Relaxed structures: I4/m Nb5Se4(100) on Fm-3m HgF2(111)

2 cells of Nb5Se4(100) on 5 of HgF2(111), with [001] along [1-21]; the film is strained by −1.1% and −1.5% in the plane and +1.3% along its normal. The learned potential PET-MAD placed the film on the substrate, for up to three pairs of terminations. DFT then relaxed up to 6 Å on each side of the interface, with the rest of the substrate held and the rest of the film rigid, and the same atoms of each slab alone.

The interface (70 F, 35 Hg, 30 Nb and 24 Se atoms), relaxed in r2SCAN+rVV10:
159
Lattice="0 6.7851 0 -9.7934 -3.3925 0 0 0 51.84" pbc="T T F"
F -5.878 -1.123 6.634
F -7.837 2.269 6.634
F -3.92 2.269 6.634
F -0.002 2.269 6.634
F -1.961 5.662 6.634
Hg -7.837 0.006 7.392
Hg -3.92 0.006 7.392
Hg -0.002 0.006 7.392
Hg -5.878 3.399 7.392
Hg -1.961 3.399 7.392
F -7.838 -2.257 8.193
F -5.879 1.136 8.193
F -1.961 1.136 8.193
F -3.92 4.528 8.193
F -0.003 4.528 8.193
F -7.838 0 9.832
F -3.921 0 9.832
F -0.004 0 9.832
F -5.88 3.393 9.832
F -1.962 3.393 9.832
Hg -7.835 -2.263 10.602
Hg -5.876 1.13 10.602
Hg -1.959 1.13 10.602
Hg -3.918 4.522 10.602
Hg 0 4.522 10.602
F -5.876 -1.131 11.405
F -7.835 2.262 11.405
F -3.917 2.262 11.405
F 0 2.262 11.405
F -1.959 5.654 11.405
F -7.835 -2.262 13.004
F -5.876 1.131 13.004
F -1.959 1.131 13.004
F -3.917 4.523 13.004
F 0 4.523 13.004
Hg -5.876 -1.131 13.804
Hg -7.835 2.262 13.804
Hg -3.917 2.262 13.804
Hg 0 2.262 13.804
Hg -1.959 5.654 13.804
F -7.835 0 14.604
F -3.917 0 14.604
F 0 0 14.604
F -5.876 3.393 14.604
F -1.959 3.393 14.604
F -5.876 -1.131 16.203
F -7.835 2.262 16.203
F -3.917 2.262 16.203
F 0 2.262 16.203
F -1.959 5.654 16.203
Hg -7.835 0 17.003
Hg -3.917 0 17.003
Hg 0 0 17.003
Hg -5.876 3.393 17.003
Hg -1.959 3.393 17.003
F -7.835 -2.262 17.802
F -5.876 1.131 17.802
F -1.959 1.131 17.802
F -3.917 4.523 17.802
F 0 4.523 17.802
F -7.835 0 19.401
F -3.917 0 19.401
F 0 0 19.401
F -5.876 3.393 19.401
F -1.959 3.393 19.401
Hg -7.835 -2.262 20.201
Hg -5.876 1.131 20.201
Hg -1.959 1.131 20.201
Hg -3.917 4.523 20.201
Hg 0 4.523 20.201
F -5.876 -1.131 21.001
F -7.835 2.262 21.001
F -3.917 2.262 21.001
F 0 2.262 21.001
F -1.959 5.654 21.001
F -7.828 -2.239 22.594
F -5.825 1.127 22.668
F -1.948 1.111 22.661
F -0.014 4.513 22.657
F -3.95 4.568 22.653
Hg -7.794 2.239 23.344
Hg -5.895 -1.152 23.396
Hg -3.974 2.303 23.379
Hg 0 2.251 23.366
Hg -1.913 5.659 23.36
F -7.815 0.033 24.226
F -9.583 3.383 24.241
F -2.097 3.368 24.212
F -3.861 0.022 24.278
F -5.983 3.404 24.299
F -0.114 2.27 25.783
F -1.65 5.693 25.776
F -5.805 -1.082 25.887
F -4.378 2.156 26.064
F -7.769 1.947 26.402
Hg -3.8 -0.119 26.491
Hg -2.158 3.391 26.525
Hg -7.913 -0.198 26.587
Hg -9.636 3.404 26.566
Hg -5.907 3.463 26.77
F -7.723 -2.265 27.421
F -0.336 1.558 28.363
F -0.21 5.132 28.367
Se -3.012 -0.069 28.871
Se -2.852 3.333 29.086
F -5.574 -1.854 29.286
F -5.616 1.724 29.319
Nb -1.273 1.486 30.129
Nb -1.258 5.174 30.11
Nb -4.163 1.495 30.621
Nb -4.15 5.151 30.621
Se -9.471 -0.066 31.323
Se -9.327 3.331 31.374
Nb -2.375 3.324 32.01
Nb -2.33 -0.071 32.109
Se -5.155 3.326 32.402
Se -5.184 -0.067 32.465
Nb -0.437 1.626 33.279
Nb -0.438 5.027 33.271
Nb -3.65 1.646 33.892
Nb -3.647 5.007 33.89
Se -7.802 -1.768 34.153
Se -7.803 1.632 34.153
Se -1.81 -0.066 34.849
Se -1.805 3.327 34.801
Nb -5.967 -0.062 35.004
Nb -5.953 3.328 34.991
Nb -9.155 -0.066 35.708
Nb -9.155 3.326 35.708
Se -4.44 1.637 36.396
Se -4.44 5.029 36.396
Nb -7.225 -1.761 36.974
Nb -7.225 1.631 36.974
Se -0.211 1.622 37.557
Se -0.211 5.015 37.557
Nb -5.293 -0.064 38.243
Nb -5.293 3.328 38.243
Nb -8.482 -0.069 38.961
Nb -8.482 3.324 38.961
Se -2.833 -0.065 39.095
Se -2.833 3.328 39.095
Se -6.673 -1.764 39.801
Se -6.673 1.629 39.801
Nb -0.984 1.631 40.011
Nb -0.984 5.024 40.011
Nb -4.245 1.633 40.653
Nb -4.245 5.026 40.653
Se -9.371 -0.066 41.528
Se -9.371 3.326 41.528
Nb -2.313 -0.061 41.814
Nb -2.313 3.331 41.814
Se -4.902 -0.066 42.627
Se -4.902 3.326 42.627
Nb -0.667 1.632 43.348
Nb -0.667 5.025 43.348
Nb -3.147 1.628 43.87
Nb -3.147 5.021 43.87
Se -1.547 -0.067 45.252
Se -1.547 3.326 45.252

The strained slab of I4/m Nb5Se4(100) alone (30 Nb and 24 Se atoms), relaxed in r2SCAN+rVV10:
54
Lattice="0 6.7851 0 -9.7934 -3.3925 0 0 0 30.24" pbc="T T F"
Se -3.116 -0.074 6.859
Se -3.115 3.319 6.859
Nb -1.536 1.624 8.25
Nb -1.536 5.017 8.25
Nb -4.004 1.623 8.753
Nb -4.004 5.016 8.753
Se -9.541 -0.074 9.418
Se -9.541 3.319 9.418
Nb -2.396 -0.075 10.246
Nb -2.396 3.317 10.246
Se -5.168 -0.071 10.547
Se -5.168 3.321 10.547
Nb -0.46 1.621 11.393
Nb -0.46 5.013 11.393
Nb -3.74 1.623 12.051
Nb -3.74 5.016 12.051
Se -7.846 -1.773 12.292
Se -7.846 1.62 12.292
Se -1.846 -0.075 12.965
Se -1.847 3.318 12.965
Nb -6.002 -0.074 13.14
Nb -6.002 3.319 13.139
Nb -9.199 -0.075 13.856
Nb -9.199 3.317 13.856
Se -4.484 1.628 14.544
Se -4.484 5.02 14.544
Nb -7.269 -1.77 15.121
Nb -7.269 1.622 15.121
Se -0.256 1.613 15.705
Se -0.256 5.006 15.705
Nb -5.338 -0.073 16.391
Nb -5.338 3.319 16.391
Nb -8.527 -0.078 17.108
Nb -8.527 3.315 17.108
Se -2.878 -0.074 17.243
Se -2.878 3.319 17.243
Se -6.717 -1.773 17.949
Se -6.717 1.62 17.949
Nb -1.028 1.622 18.159
Nb -1.028 5.014 18.159
Nb -4.29 1.624 18.8
Nb -4.29 5.017 18.8
Se -9.416 -0.075 19.676
Se -9.416 3.317 19.676
Nb -2.357 -0.07 19.962
Nb -2.357 3.322 19.962
Se -4.946 -0.075 20.775
Se -4.946 3.317 20.775
Nb -0.711 1.623 21.496
Nb -0.711 5.016 21.496
Nb -3.192 1.619 22.018
Nb -3.192 5.012 22.018
Se -1.592 -0.076 23.4
Se -1.592 3.317 23.4
